Relaxed crystal structures

NaSbO3 (Fddd), relaxed in HSE06:
{"group": "Fddd", "origin": 2, "cell": {"a": 6.66, "b": 8.352, "c": 18.804}, "sites": [["Na", "16g", 0.125, 0.125, 0.1947], ["Sb", "16g", 0.125, 0.125, 0.707], ["O", "16e", 0.9348, 0.125, 0.625], ["O", "32h", 0.108, 0.3597, 0.7251]]}

LiSbO3 (Fddd), relaxed in HSE06:
{"group": "Fddd", "origin": 2, "cell": {"a": 6.257, "b": 8.054, "c": 18.783}, "sites": [["Li", "16g", 0.125, 0.125, 0.2027], ["Sb", "16g", 0.125, 0.125, 0.7053], ["O", "16e", 0.9194, 0.125, 0.625], ["O", "32h", 0.1181, 0.3665, 0.7258]]}

NaScO2 (Fd-3m), relaxed in HSE06:
{"group": "Fd-3m", "origin": 2, "cell": {"a": 9.026}, "sites": [["Na", "16c", 0, 0, 0], ["Sc", "16d", 0.5, 0.5, 0.5], ["O", "32e", 0.2644, 0.2644, 0.2644]]}

Na2TeO4 (Imma), relaxed in HSE06:
{"group": "Imma", "cell": {"a": 7.173, "b": 6.169, "c": 8.363}, "sites": [["Te", "4a", 0, 0, 0], ["Na", "4b", 0, 0, 0.5], ["Na", "4c", 0.25, 0.25, 0.25], ["O", "8h", 0, 0.0155, 0.2187], ["O", "8i", 0.1847, 0.25, -0.0084]]}
